Relaxed point defects in In3AlAs4 (P-43m)

Each is one defect in a periodic cell, named by the atoms that it adds and removes. Nearby atoms may have rearranged, and its site needn't be the most stable one. Unless it was free, the lattice is the bulk crystal's, which may come from another functional.

Si in place of one Al atom (Al5As24In18Si, charge -3), loosely relaxed in r2SCAN+rVV10:
48
Lattice="-5.9717 -5.9717 5.9717 -5.9717 5.9717 5.9717 -5.9717 0 -11.9433" pbc="T T T"
As -7.289 1.409 -7.492
In -9.019 -2.851 -5.972
Al -5.896 0.048 -5.962
In -8.885 2.873 -6.028
Si -11.348 5.314 -5.65
As -7.383 -1.356 -4.56
As -10.608 -4.323 -4.532
As -10.528 1.45 -4.522
As -4.476 1.436 -4.427
In -5.995 -2.924 -2.961
In -11.951 -2.741 -2.99
In -8.977 0.02 -2.977
In -12.033 2.911 -2.905
In -2.735 0.229 -2.682
As -7.511 -4.458 -1.454
As -4.515 -1.387 -1.465
As -10.536 4.549 -1.465
As -13.528 1.383 -1.393
As -7.409 1.451 -1.423
As -10.553 -1.293 -1.323
Al -5.955 -0.017 -0.014
In -8.98 3.025 -0.01
In -9 -2.91 0.066
Al -12.039 0.067 0.066
As -4.416 1.487 1.144
As -13.449 -1.426 1.437
As -10.57 1.498 1.436
As -7.384 -1.396 1.477
As -7.503 4.622 1.452
In -6.005 2.854 2.698
In -2.963 0.065 2.826
In -15.062 0.098 2.883
In -11.947 -2.919 3.009
In -9.037 0.004 2.979
In -6.268 -3.077 3.301
As -4.477 4.179 4.316
As -4.559 -1.333 4.452
As -7.429 1.46 4.471
As -10.625 -1.311 4.592
As -6.795 -5.06 5.097
In -8.69 -3.053 5.404
Al -5.983 0.043 5.946
Al -12.07 0.101 5.983
In -9.055 2.921 5.966
As -7.489 -1.39 7.273
As -7.414 4.389 7.391
As -10.699 1.515 7.482
In -9.086 -0.047 8.867

Si in place of one Al atom (Al5As24In18Si, charge -2, atomic moments summing to 0.5 μB), loosely relaxed in r2SCAN+rVV10:
48
Lattice="-5.9717 -5.9717 5.9717 -5.9717 5.9717 5.9717 -5.9717 0 -11.9433" pbc="T T T"
As -7.334 -1.368 -10.545
In -8.909 0.012 -8.953
As -10.458 -1.411 -7.375
As -7.376 1.473 -7.386
As -10.529 4.56 -7.359
Al -11.936 -0.012 -5.963
Al -5.979 -0.003 -5.985
In -9.011 -3.04 -5.855
In -8.947 2.999 -5.92
As -10.644 -4.65 -4.642
As -4.564 1.435 -4.559
As -13.344 -1.412 -4.469
As -7.392 -1.437 -4.539
As -10.518 1.415 -4.516
In -11.823 -3.02 -3.007
In -8.93 0.007 -2.983
In -2.972 0.029 -3.002
In -11.957 2.997 -2.957
In -14.929 0.016 -2.939
As -10.491 -1.406 -1.414
As -4.54 -1.43 -1.435
As -13.379 1.44 -1.37
As -7.385 1.438 -1.426
As -10.491 4.56 -1.42
In -8.954 -2.984 0.007
Al -11.955 -0.007 0.022
Al -5.971 -0.013 -0.014
In -8.95 2.996 -0.012
As -7.388 -1.429 1.433
As -10.496 1.425 1.434
As -4.545 1.398 1.432
As -7.39 4.54 1.404
As -13.365 -1.403 1.487
In -14.992 0.104 2.946
In -11.915 -2.964 3.002
In -5.908 -2.955 2.988
In -8.937 0 3.003
In -11.932 2.989 2.99
In -5.939 3 2.987
As -7.398 -4.474 4.535
As -13.371 1.437 4.54
As -10.484 -1.423 4.581
As -7.385 1.427 4.556
Si -6.899 5.182 5.021
Al -11.95 -0.006 5.962
In -8.939 3.006 6.022
In -8.935 -2.968 6.051
As -10.514 1.401 7.397

Si in place of one Al atom (Al11As48In36Si, charge +1), relaxed in r2SCAN+rVV10:
96
Lattice="5.9717 11.9433 5.9717 5.9717 5.9717 -11.9433 -5.9717 11.9433 -5.9717" pbc="T T T"
In 0.033 14.929 -14.929
As 1.431 16.49 -13.366
In -2.977 14.937 -11.955
In 2.986 8.957 -11.914
Al 0.001 11.937 -11.938
In 2.993 14.925 -11.936
Al 0.002 17.908 -11.932
In 2.987 20.896 -11.943
As 4.537 10.529 -10.513
As 1.421 13.378 -10.518
As -1.434 16.49 -10.512
As 4.534 16.497 -10.509
As 1.423 19.348 -10.518
As 4.54 22.457 -10.513
In 2.985 6.018 -8.958
In 5.938 8.957 -8.958
In -2.987 11.989 -8.958
In 2.982 11.962 -8.951
In 0.007 14.941 -8.955
In 5.962 14.928 -8.963
In 2.981 17.927 -8.951
In 5.969 20.897 -8.954
In 2.988 23.895 -8.962
In -0.01 8.966 -8.949
As 4.55 7.4 -7.385
As 1.432 10.519 -7.406
As 7.406 10.502 -7.419
As -1.412 13.372 -7.396
As 4.551 13.374 -7.394
As 1.43 16.497 -7.393
As 7.391 16.494 -7.405
As 4.545 19.348 -7.39
As 1.433 22.466 -7.408
As 7.409 22.45 -7.402
As 4.553 25.323 -7.411
Al 0.005 5.966 -5.971
In 2.989 8.969 -5.966
Si -5.97 11.94 -5.969
Al 0.011 11.937 -5.969
Al 5.983 11.937 -5.981
In -2.985 14.928 -6.007
In 2.988 14.93 -5.972
In 8.962 14.933 -6.008
Al -0.009 17.908 -5.96
Al 5.963 17.911 -5.968
In 2.977 20.9 -5.972
In -2.985 8.957 -5.941
As 1.427 7.407 -4.552
As -4.586 13.335 -4.588
As 1.426 13.376 -4.55
As 7.414 13.386 -4.558
As 10.553 16.534 -4.581
As -1.422 10.518 -4.541
As 4.551 10.525 -4.542
As -1.447 16.473 -4.538
As 4.536 16.494 -4.539
As 1.416 19.358 -4.531
As 7.381 19.353 -4.547
As 4.52 22.464 -4.533
In 0.031 2.985 -2.985
In -2.978 5.973 -2.979
In 2.992 5.99 -2.99
In 0.008 8.953 -2.98
In 5.972 8.958 -2.984
In -2.983 11.919 -2.983
In 2.993 11.955 -2.991
In 0.002 14.924 -2.985
In 5.972 14.928 -2.995
In 2.981 17.923 -2.984
In -0.035 20.904 -2.982
As 7.411 16.493 -1.452
As 1.43 4.557 -1.435
As -1.423 7.402 -1.425
As 4.55 7.402 -1.422
As 1.434 10.526 -1.439
As -1.431 13.371 -1.433
As 4.555 13.376 -1.429
As 1.431 16.486 -1.432
As -1.422 19.33 -1.424
As 4.534 19.351 -1.42
As 1.391 22.505 -1.392
Al 0.001 5.972 0.002
In 2.981 8.956 -0.011
Al 0.001 11.933 0.001
Al 5.975 11.939 -0.009
In 2.99 14.926 -0.004
Al 0.003 17.896 0.003
As 1.423 7.408 1.422
As 4.539 10.522 1.419
As 1.431 13.378 1.43
As 7.398 13.381 1.408
As 4.543 16.478 1.437
As 1.426 19.334 1.425
In 2.979 5.976 2.979
In 2.982 11.922 2.982
As 4.586 13.333 4.585

Si in place of one Al atom (Al5As24In18Si, atomic moments summing to 0.5 μB), loosely relaxed in HSE06:
48
Lattice="-5.9717 -5.9717 5.9717 -5.9717 5.9717 5.9717 -5.9717 0 -11.9433" pbc="T T T"
As -7.41 1.422 -7.407
In -8.99 -3.01 -5.973
Al -5.996 -0.02 -5.972
In -8.972 2.972 -5.983
As -10.57 -4.538 -4.51
As -7.43 -1.456 -4.545
As -10.523 1.417 -4.55
As -4.566 1.422 -4.547
In -8.971 -0.014 -2.991
In -3.007 -0.022 -3
In -11.934 2.999 -3.015
In -5.988 2.985 -2.994
In -11.943 -2.954 -2.942
As -13.391 1.443 -1.455
As -4.558 -1.452 -1.447
As -10.522 -1.4 -1.397
As -7.412 1.413 -1.442
As -10.523 4.534 -1.433
In -8.978 -2.998 -0.003
Si -17.879 0.014 -0.034
Al -11.961 0.025 0.007
Al -5.996 -0.046 -0.019
In -8.964 2.972 -0.013
As -7.413 -1.47 1.444
As -13.4 -1.427 1.421
As -10.517 1.431 1.435
As -4.557 1.378 1.388
As -7.41 4.533 1.421
In -5.975 2.94 2.931
In -5.957 -3.015 2.995
In -14.943 0.003 2.989
In -8.97 -0.02 2.977
In -2.974 0.016 2.954
In -11.958 2.972 2.975
As -10.523 -1.441 4.538
As -4.531 -1.433 4.522
As -13.384 1.428 4.542
As -7.405 1.413 4.517
As -4.596 4.499 4.522
As -7.404 -4.59 4.564
In -8.944 2.987 5.928
In -8.972 -3.003 5.978
Al -11.948 0.001 5.968
Al -5.983 -0.012 5.96
As -7.364 4.584 7.328
As -7.412 -1.448 7.404
As -10.494 1.431 7.392
In -8.976 -0.018 8.958

Si in place of one Al atom (Al5As24In18Si, charge -1), relaxed in HSE06:
48
Lattice="-5.9717 -5.9717 5.9717 -5.9717 5.9717 5.9717 -5.9717 0 -11.9433" pbc="T T T"
As -7.386 -1.424 -10.482
In -8.937 0.029 -8.932
As -10.46 -1.437 -7.369
As -7.373 1.488 -7.409
Al -5.976 0.019 -5.988
In -8.939 2.99 -5.927
In -9.012 -3.04 -5.829
As -10.657 -4.667 -4.671
As -13.346 -1.438 -4.491
As -7.385 -1.414 -4.544
As -10.514 1.421 -4.533
As -4.548 1.441 -4.549
In -11.799 -3.024 -3.03
In -5.97 -2.971 -2.977
In -14.907 0.026 -2.964
In -8.941 0.001 -2.977
In -2.97 0.026 -2.982
In -11.906 2.996 -2.958
As -16.464 -1.42 -1.408
As -10.507 -1.402 -1.408
As -4.531 -1.429 -1.429
As -13.384 1.479 -1.396
As -7.396 1.451 -1.429
As -10.477 4.588 -1.44
In -8.954 -2.982 0
Al -11.957 0.017 0.01
Al -5.972 -0.012 -0.017
In -8.966 2.999 0.002
As -7.393 -1.431 1.437
As -10.506 1.434 1.448
As -4.532 1.401 1.416
As -7.396 4.532 1.429
As -13.393 -1.381 1.47
In -14.99 0.151 2.935
In -11.938 -2.964 2.976
In -5.922 -2.957 2.997
In -8.943 -0.003 3.001
In -5.931 2.984 2.982
As -7.39 1.432 4.546
As -7.38 -4.502 4.55
As -10.502 -1.434 4.558
As -13.36 1.436 4.551
Si -6.811 5.144 5.144
In -8.943 -2.974 6.017
Al -11.953 -0.015 5.979
Al -5.98 -0.021 5.965
In -8.956 2.979 6.007
As -10.525 1.406 7.416

Si in place of one Al atom (Al5As24In18Si, charge -3), loosely relaxed in HSE06:
48
Lattice="-5.9717 -5.9717 5.9717 -5.9717 5.9717 5.9717 -5.9717 0 -11.9433" pbc="T T T"
As -7.301 1.409 -7.493
In -9.011 -2.843 -5.965
Al -5.896 0.056 -5.963
In -8.892 2.886 -6.031
Si -11.373 5.322 -5.65
As -7.377 -1.347 -4.554
As -10.594 -4.311 -4.526
As -10.527 1.458 -4.53
As -4.465 1.431 -4.426
In -6 -2.929 -2.965
In -11.953 -2.752 -2.989
In -8.981 0.024 -2.979
In -12.026 2.924 -2.919
In -2.739 0.199 -2.693
As -7.509 -4.463 -1.452
As -4.523 -1.391 -1.463
As -10.533 4.553 -1.465
As -13.518 1.4 -1.397
As -7.41 1.459 -1.433
As -10.551 -1.3 -1.329
Al -5.958 -0.008 -0.015
In -8.981 3.025 -0.01
In -8.996 -2.913 0.064
Al -12.038 0.067 0.061
As -4.414 1.483 1.152
As -13.45 -1.425 1.437
As -10.564 1.494 1.437
As -7.491 4.609 1.445
As -7.381 -1.398 1.472
In -5.997 2.851 2.709
In -2.967 0.052 2.83
In -15.061 0.099 2.883
In -11.94 -2.92 3
In -9.028 -0.002 2.978
In -6.269 -3.07 3.3
As -4.482 4.193 4.316
As -4.559 -1.34 4.457
As -7.429 1.458 4.474
As -10.616 -1.318 4.584
As -6.821 -5.058 5.088
In -8.686 -3.043 5.43
Al -5.983 0.039 5.948
Al -12.06 0.096 5.981
In -9.067 2.912 5.965
As -7.485 -1.386 7.288
As -7.436 4.379 7.387
As -10.698 1.51 7.486
In -9.081 -0.04 8.875

Si in place of one Al atom (Al5As24In18Si, charge -2, atomic moments summing to 0.5 μB), relaxed in HSE06:
48
Lattice="-5.9717 -5.9717 5.9717 -5.9717 5.9717 5.9717 -5.9717 0 -11.9433" pbc="T T T"
As -7.336 -1.368 -10.549
In -8.914 0 -8.955
As -10.456 -1.425 -7.367
As -7.38 1.477 -7.401
As -10.528 4.557 -7.366
Al -11.937 -0.015 -5.962
Al -5.972 0.011 -5.995
In -8.952 2.996 -5.922
In -9.015 -3.046 -5.835
As -10.655 -4.664 -4.652
As -7.387 -1.424 -4.55
As -4.554 1.44 -4.56
As -13.335 -1.424 -4.463
As -10.523 1.416 -4.514
In -11.802 -3.028 -3.009
In -5.972 -2.978 -2.982
In -8.937 0.001 -2.987
In -2.971 0.021 -3.003
In -11.972 2.995 -2.954
In -14.924 0.01 -2.94
As -10.499 -1.398 -1.404
As -4.532 -1.434 -1.439
As -13.389 1.439 -1.36
As -7.389 1.433 -1.428
As -10.492 4.564 -1.436
In -8.951 -2.983 0
Al -11.956 0.002 0.037
Al -5.964 -0.013 -0.017
In -8.954 2.999 -0.02
As -7.389 -1.426 1.429
As -10.492 1.435 1.446
As -4.537 1.403 1.429
As -7.393 4.532 1.41
As -13.375 -1.402 1.493
In -14.994 0.122 2.942
In -11.92 -2.969 2.999
In -5.913 -2.953 2.988
In -8.935 -0.002 3.008
In -5.938 3 2.986
As -7.403 -4.475 4.525
As -13.363 1.43 4.547
As -10.489 -1.427 4.58
As -7.387 1.436 4.558
Si -6.89 5.193 5.019
In -8.929 -2.967 6.047
Al -11.944 -0.007 5.978
In -8.938 3.01 6.024
As -10.507 1.407 7.409

Ge in place of one Al atom (Al5As24GeIn18, charge -1), relaxed in r2SCAN+rVV10:
48
Lattice="-5.9717 -5.9717 5.9717 -5.9717 5.9717 5.9717 -5.9717 0 -11.9433" pbc="T T T"
In -8.936 0.029 -8.917
As -10.468 -1.418 -7.363
As -7.363 1.475 -7.402
Al -5.989 -0.007 -5.991
In -8.915 2.973 -5.917
In -9.013 -3.04 -5.844
As -10.655 -4.664 -4.665
As -4.584 1.459 -4.573
As -13.347 -1.418 -4.5
As -7.394 -1.428 -4.532
As -10.51 1.422 -4.528
As -13.389 4.498 -4.449
In -11.816 -3.018 -3.035
In -5.951 -2.969 -2.974
In -14.892 0.03 -2.961
In -8.934 0.012 -2.976
In -3.005 0.077 -3.017
In -11.892 2.983 -2.934
As -16.402 -1.458 -1.429
As -10.5 -1.407 -1.423
As -4.511 -1.428 -1.427
As -13.369 1.469 -1.386
As -7.385 1.457 -1.428
As -10.466 4.578 -1.419
In -8.953 -2.97 0.003
Al -11.953 -0.001 0.005
Al -5.969 -0.015 -0.033
In -8.953 2.993 0.016
As -7.391 -1.412 1.429
As -10.509 1.426 1.436
As -4.516 1.382 1.396
As -7.398 4.537 1.448
As -13.379 -1.385 1.472
In -14.99 0.133 2.936
In -11.933 -2.945 2.992
In -5.923 -2.929 2.99
In -8.935 0.021 3
In -5.887 2.959 2.957
As -7.416 -4.442 4.513
As -13.373 1.45 4.542
As -10.5 -1.405 4.561
As -7.383 1.448 4.551
Ge -6.845 5.105 5.111
In -8.951 -2.948 6.015
Al -11.982 -0.016 5.97
Al -5.978 -0.009 5.969
In -8.989 2.94 6.05
As -10.559 1.381 7.431

Ge in place of one Al atom (Al11As48GeIn36, charge +1), relaxed in r2SCAN+rVV10:
96
Lattice="5.9717 11.9433 5.9717 5.9717 5.9717 -11.9433 -5.9717 11.9433 -5.9717" pbc="T T T"
In 0.034 14.916 -14.916
As 1.433 16.487 -13.365
In -2.976 14.935 -11.952
In 2.975 8.968 -11.913
Al 0.002 11.936 -11.938
In 2.993 14.922 -11.936
Al 0.003 17.907 -11.932
In 2.987 20.896 -11.941
As 4.537 10.527 -10.512
As 1.422 13.375 -10.519
As -1.433 16.488 -10.511
As 4.535 16.493 -10.51
As 1.423 19.346 -10.518
As 4.54 22.458 -10.512
In -2.973 11.987 -8.97
In 2.981 11.959 -8.951
In 0.008 14.937 -8.957
In 5.961 14.923 -8.963
In 2.982 17.924 -8.953
In 5.967 20.896 -8.955
In 2.986 23.892 -8.96
In 2.973 6.016 -8.945
In -0.007 8.963 -8.948
In 5.938 8.967 -8.944
As 4.549 7.399 -7.384
As 1.432 10.517 -7.405
As 7.407 10.509 -7.409
As -1.411 13.371 -7.396
As 4.55 13.371 -7.394
As 1.431 16.493 -7.398
As 7.39 16.49 -7.407
As 4.546 19.344 -7.392
As 1.432 22.463 -7.407
As 7.403 22.455 -7.406
As 4.549 25.316 -7.404
Al 0.005 5.964 -5.97
In 2.987 8.966 -5.965
Al 0.01 11.935 -5.969
Al 5.977 11.935 -5.974
In -2.972 14.939 -6.006
In 2.988 14.928 -5.973
In 8.948 14.918 -6.008
Al -0.003 17.907 -5.966
Al 5.964 17.908 -5.969
In 2.981 20.899 -5.975
In -2.972 8.944 -5.939
As 1.426 7.404 -4.551
As 7.405 13.38 -4.551
As -1.421 10.515 -4.539
As 4.546 10.521 -4.54
As -4.545 13.374 -4.546
As 1.426 13.374 -4.55
As -1.437 16.48 -4.537
As 4.536 16.491 -4.54
As 10.512 16.49 -4.54
As 1.422 19.351 -4.54
As 7.382 19.35 -4.547
As 4.529 22.459 -4.538
In 0.031 2.997 -2.998
In -2.978 5.973 -2.978
In 2.992 5.988 -2.99
In 0.009 8.951 -2.979
In 5.971 8.956 -2.984
In -2.971 11.917 -2.971
In 2.99 11.953 -2.989
In 0.004 14.924 -2.985
In 5.969 14.927 -2.991
In 2.983 17.921 -2.985
In -0.035 20.89 -2.996
As 1.432 4.555 -1.435
As -1.422 7.399 -1.423
As 4.551 7.399 -1.423
As 1.433 10.522 -1.437
As -1.425 13.373 -1.426
As 4.552 13.373 -1.427
As 1.432 16.486 -1.433
As 7.405 16.488 -1.443
As -1.423 19.328 -1.425
As 4.541 19.345 -1.424
As 1.432 22.462 -1.433
Al 0.002 5.969 0.002
In 2.981 8.952 -0.012
Al 0.001 11.929 0.002
Al 5.974 11.937 -0.007
In 2.989 14.925 -0.005
Al 0.003 17.896 0.003
Ge 0.001 23.881 0.001
As 1.423 7.405 1.422
As 4.537 10.518 1.418
As 1.425 13.379 1.424
As 7.398 13.378 1.409
As 4.538 16.483 1.431
As 1.427 19.333 1.426
In 2.979 5.974 2.979
In 2.971 11.919 2.971
As 4.544 13.373 4.543

Ge in place of one Al atom (Al5As24GeIn18, charge -1), relaxed in HSE06:
48
Lattice="-5.9717 -5.9717 5.9717 -5.9717 5.9717 5.9717 -5.9717 0 -11.9433" pbc="T T T"
As -7.422 -1.474 -10.423
In -8.943 0.022 -8.916
As -10.469 -1.431 -7.359
As -7.36 1.476 -7.415
Al -5.977 0.004 -5.997
In -8.915 2.972 -5.927
In -9.014 -3.04 -5.827
As -10.66 -4.669 -4.673
As -4.573 1.463 -4.572
As -13.337 -1.431 -4.5
As -7.384 -1.419 -4.54
As -10.508 1.426 -4.529
In -11.799 -3.023 -3.036
In -5.96 -2.968 -2.972
In -14.887 0.019 -2.963
In -8.938 0.003 -2.979
In -3.003 0.072 -3.015
In -11.903 2.979 -2.934
As -16.405 -1.462 -1.436
As -10.507 -1.399 -1.413
As -4.505 -1.43 -1.431
As -13.382 1.469 -1.379
As -7.392 1.454 -1.431
As -10.465 4.579 -1.435
In -8.95 -2.969 -0.006
Al -11.956 0.009 0.017
Al -5.965 -0.014 -0.036
In -8.955 2.998 0.014
As -7.394 -1.409 1.425
As -10.505 1.435 1.447
As -4.512 1.385 1.394
As -13.392 -1.383 1.475
As -7.398 4.533 1.455
In -14.994 0.149 2.933
In -11.939 -2.95 2.987
In -5.933 -2.929 2.99
In -8.936 0.015 3.004
In -5.891 2.956 2.957
As -7.42 -4.446 4.512
As -13.366 1.441 4.549
As -10.509 -1.409 4.56
As -7.384 1.451 4.551
Ge -6.837 5.112 5.12
In -8.951 -2.947 6.008
Al -11.974 -0.013 5.985
Al -5.976 -0.009 5.969
In -8.987 2.942 6.046
As -10.55 1.388 7.444

Te in place of one As atom (Al6As23In18Te, charge -1), loosely relaxed in r2SCAN+rVV10:
48
Lattice="-5.9717 -5.9717 5.9717 -5.9717 5.9717 5.9717 -5.9717 0 -11.9433" pbc="T T T"
As -7.382 -1.429 -10.468
As -7.404 1.416 -7.413
In -8.119 -2.156 -6.782
In -8.927 2.985 -5.977
Al -6.028 -0.036 -5.918
Te -10.327 -4.395 -4.699
As -10.484 1.401 -4.57
As -4.552 1.437 -4.539
As -7.368 -1.407 -4.362
In -3.041 0.005 -2.962
In -11.937 2.895 -2.979
In -11.998 -2.92 -2.933
In -14.947 -0.053 -2.944
In -8.981 0.008 -2.934
In -5.968 2.959 -2.944
As -10.49 -1.459 -1.386
As -4.559 -1.417 -1.366
As -13.362 1.297 -1.4
As -7.424 1.449 -1.379
As -10.555 4.524 -1.407
In -8.933 -3.003 0.035
Al -11.934 -0.054 0.028
Al -5.992 0.028 0.034
In -8.958 3.022 0.031
As -10.516 1.43 1.44
As -4.552 1.452 1.436
As -13.362 -1.463 1.474
As -7.405 -1.423 1.45
As -7.414 4.567 1.477
In -6 -2.997 3.003
In -8.967 0.007 3.001
In -3.059 -0.038 3.022
In -6.004 2.969 2.995
In -14.888 -0.079 3.078
In -11.915 2.955 3.053
As -7.438 -4.56 4.544
As -10.521 -1.424 4.56
As -4.678 -1.433 4.585
As -13.349 1.405 4.595
As -7.456 1.464 4.567
As -4.573 4.498 4.561
Al -6.032 5.91 5.941
In -8.966 -2.986 5.971
Al -11.927 -0.002 6.025
Al -6.023 0.026 5.969
In -8.966 3.024 6.025
As -7.432 -1.422 7.398
As -10.502 1.428 7.449

Te in place of one As atom (Al12As47In36Te, charge +1), relaxed in r2SCAN+rVV10:
96
Lattice="5.9717 11.9433 5.9717 5.9717 5.9717 -11.9433 -5.9717 11.9433 -5.9717" pbc="T T T"
In 2.991 11.956 -14.921
In 3.139 17.795 -14.774
As 1.414 16.475 -13.351
Al 0.005 11.945 -11.937
Al 5.983 11.96 -11.928
In 3 14.923 -11.923
Al 0.015 17.927 -11.916
Al 5.994 17.913 -11.919
In 2.991 20.906 -11.907
Al 5.975 23.886 -11.937
As 4.517 10.541 -10.527
As 1.426 13.382 -10.517
As -1.427 16.498 -10.511
As 4.546 16.496 -10.507
As 1.432 19.358 -10.494
As 4.547 22.474 -10.5
As 7.4 25.313 -10.514
In 0.001 8.965 -8.951
In 8.958 11.985 -8.953
In 0.018 14.945 -8.964
In 8.946 17.922 -8.966
In 5.977 26.856 -8.955
In 2.974 11.974 -8.941
In 5.97 14.936 -8.943
In 3.001 17.929 -8.946
In 5.976 20.908 -8.948
In 2.989 23.901 -8.947
In 5.84 9.114 -8.801
As 4.529 7.386 -7.372
As 1.43 10.527 -7.397
As 7.437 10.562 -7.358
As -1.402 13.358 -7.412
As 4.551 13.377 -7.385
As 1.437 16.498 -7.401
As 7.409 16.493 -7.399
As 4.557 19.354 -7.39
As 1.439 22.471 -7.396
As 7.404 22.473 -7.401
As 4.551 25.321 -7.387
In -2.832 15.085 -6.102
Al 11.833 17.802 -6.079
In 2.99 2.992 -5.969
Al 0.003 5.973 -5.963
In 2.976 8.973 -5.951
Al 0.024 11.955 -5.953
In 2.997 14.946 -5.967
In 8.941 14.917 -5.966
Al 0.028 17.934 -5.97
Al 5.972 17.909 -5.97
In 3.001 20.914 -5.972
In 8.936 20.899 -5.965
Al 5.971 11.962 -5.941
As -1.411 10.503 -4.555
As 1.425 7.409 -4.544
As 4.54 10.526 -4.533
Te -4.525 13.394 -4.524
As 1.448 13.386 -4.539
As 7.393 13.386 -4.521
As -1.389 16.533 -4.504
As 4.545 16.498 -4.531
As 10.492 16.475 -4.519
As 1.449 19.358 -4.549
As 7.383 19.351 -4.545
As 4.549 22.47 -4.536
In 3 6.002 -2.995
In 0.019 8.952 -2.97
In 5.976 8.975 -2.973
In 2.995 11.957 -2.968
In 0.036 14.936 -2.978
In 5.97 14.943 -2.969
In 2.994 17.93 -2.981
In 8.935 17.932 -2.986
In 0.004 20.889 -3
In 2.983 23.904 -3.005
As 1.414 4.571 -1.451
As -1.418 7.406 -1.417
As 4.558 7.405 -1.42
As 1.434 10.525 -1.424
As -1.382 13.412 -1.382
As 4.552 13.382 -1.414
As 1.443 16.503 -1.421
As 7.405 16.499 -1.42
As 4.556 19.349 -1.42
As -1.416 19.356 -1.415
As 1.45 22.446 -1.449
In 2.998 8.964 -0.001
Al 5.97 11.937 0.003
In 2.993 14.935 0.006
In 2.985 20.883 0.006
As 1.429 7.426 1.43
As 4.542 10.521 1.439
As 1.43 13.392 1.431
As 7.397 13.379 1.413
As 4.54 16.5 1.436
In 5.978 14.928 2.967
As 4.53 13.394 4.532

Te in place of one As atom (Al6As23In18Te, atomic moments summing to 0.3 μB), relaxed in HSE06:
48
Lattice="-5.9717 -5.9717 5.9717 -5.9717 5.9717 5.9717 -5.9717 0 -11.9433" pbc="T T T"
As -7.422 1.406 -7.386
In -8.763 -2.774 -6.149
Al -11.942 0.025 -5.96
Al -5.963 0.011 -5.96
In -8.963 2.985 -5.957
Te -10.48 -4.471 -4.521
As -7.345 -1.395 -4.488
As -10.501 1.423 -4.529
As -4.537 1.447 -4.541
In -8.941 0.017 -2.975
In -2.995 0.014 -2.997
In -11.924 2.994 -2.994
In -12.1 -2.789 -2.808
As -13.344 1.406 -1.452
As -10.463 -1.387 -1.378
As -4.53 -1.411 -1.417
As -7.392 1.45 -1.421
As -10.529 4.518 -1.392
In -8.932 -2.993 0.027
Al -11.925 0.021 0.028
Al -5.969 0.014 0.006
In -8.939 2.977 0.027
As -13.349 -1.447 1.423
As -7.39 -1.422 1.441
As -4.543 1.443 1.431
As -7.399 4.561 1.434
As -10.495 1.439 1.459
In -11.917 -2.984 3.004
In -5.973 -2.994 2.977
In -8.935 0.011 3.004
In -2.999 0 2.973
In -11.908 2.979 3.017
In -5.987 2.989 2.97
In -14.802 -0.13 3.125
As -7.417 -4.535 4.526
As -10.502 -1.414 4.547
As -4.582 -1.395 4.526
As -4.537 4.518 4.533
As -13.332 1.444 4.581
As -7.394 1.454 4.551
Al -6.061 5.876 5.891
In -8.973 -2.999 5.957
Al -11.917 0.012 6
In -8.972 2.982 5.97
As -7.426 -1.41 7.366
As -10.499 1.434 7.423
As -7.417 4.525 7.416
In -8.96 -0.016 8.962

Te in place of one As atom (Al6As23In18Te, charge -1), relaxed in HSE06:
48
Lattice="-5.9717 -5.9717 5.9717 -5.9717 5.9717 5.9717 -5.9717 0 -11.9433" pbc="T T T"
As -7.413 1.422 -7.408
In -8.132 -2.169 -6.768
In -8.939 2.987 -5.969
Al -6.027 -0.037 -5.928
Te -10.331 -4.375 -4.713
As -10.494 1.41 -4.563
As -4.547 1.435 -4.54
As -13.364 4.53 -4.501
As -7.365 -1.403 -4.365
In -3.032 0.009 -2.963
In -11.944 2.904 -2.97
In -5.966 2.958 -2.951
In -11.994 -2.925 -2.932
In -14.94 -0.052 -2.946
In -8.979 0.013 -2.943
As -10.482 -1.458 -1.396
As -4.554 -1.416 -1.37
As -13.362 1.296 -1.397
As -7.422 1.449 -1.384
As -10.544 4.516 -1.404
In -8.936 -3.004 0.032
Al -11.93 -0.057 0.025
Al -5.991 0.027 0.033
In -8.959 3.009 0.038
As -7.411 -1.425 1.449
As -10.519 1.425 1.449
As -4.544 1.448 1.437
As -13.367 -1.457 1.476
As -7.413 4.561 1.476
In -5.999 -2.99 3.006
In -8.968 0.005 3.005
In -3.048 -0.042 3.024
In -5.995 2.968 2.994
In -14.899 -0.068 3.07
In -11.915 2.962 3.051
As -7.428 -4.558 4.548
As -10.523 -1.426 4.559
As -4.675 -1.429 4.586
As -13.354 1.407 4.586
As -7.455 1.467 4.563
As -4.572 4.506 4.562
In -8.967 -2.99 5.97
Al -11.93 0.002 6.025
Al -6.022 0.027 5.969
In -8.974 3.014 6.023
Al -6.03 5.912 5.956
As -7.426 -1.432 7.396
As -10.505 1.427 7.457

S in place of one As atom (Al6As23In18S, charge -1), loosely relaxed in r2SCAN+rVV10:
48
Lattice="-5.9717 -5.9717 5.9717 -5.9717 5.9717 5.9717 -5.9717 0 -11.9433" pbc="T T T"
In -8.823 0.028 -8.916
As -7.145 1.589 -7.624
In -8.882 2.882 -6.078
Al -5.941 0.102 -6.041
In -9.401 -2.756 -5.457
S -10.556 -5.173 -4.637
As -7.35 -1.303 -4.576
As -10.508 1.43 -4.543
As -4.471 1.439 -4.537
In -11.456 -2.724 -3.375
In -5.992 -2.916 -3.027
In -8.917 0.043 -2.944
In -2.928 0.023 -2.947
In -14.914 0.055 -2.898
In -12.038 2.876 -2.912
As -4.55 -1.412 -1.443
As -7.37 1.483 -1.391
As -10.565 4.483 -1.41
As -10.534 -1.286 -1.344
As -13.608 1.59 -1.2
In -8.976 -2.929 -0.021
Al -5.957 0.007 0
Al -12.045 0.096 0.018
In -8.99 2.976 0.034
As -13.337 -1.518 1.385
As -7.381 -1.434 1.43
As -4.481 1.374 1.417
As -7.415 4.557 1.403
As -10.544 1.438 1.468
In -5.962 2.944 2.874
In -11.889 -3 2.985
In -5.945 -2.976 3.012
In -14.905 -0.233 2.993
In -8.96 -0.009 2.975
As -13.448 1.456 4.449
As -4.534 -1.353 4.524
As -7.433 1.482 4.483
As -4.523 4.417 4.453
As -7.323 -4.568 4.62
As -10.504 -1.424 4.552
Al -11.998 0.027 5.92
Al -6.012 0.059 5.922
Al -5.986 5.684 5.943
In -8.93 -2.976 6.004
In -9.043 2.936 5.957
As -7.428 -1.336 7.397
As -10.566 1.392 7.41
As -7.47 4.407 7.413
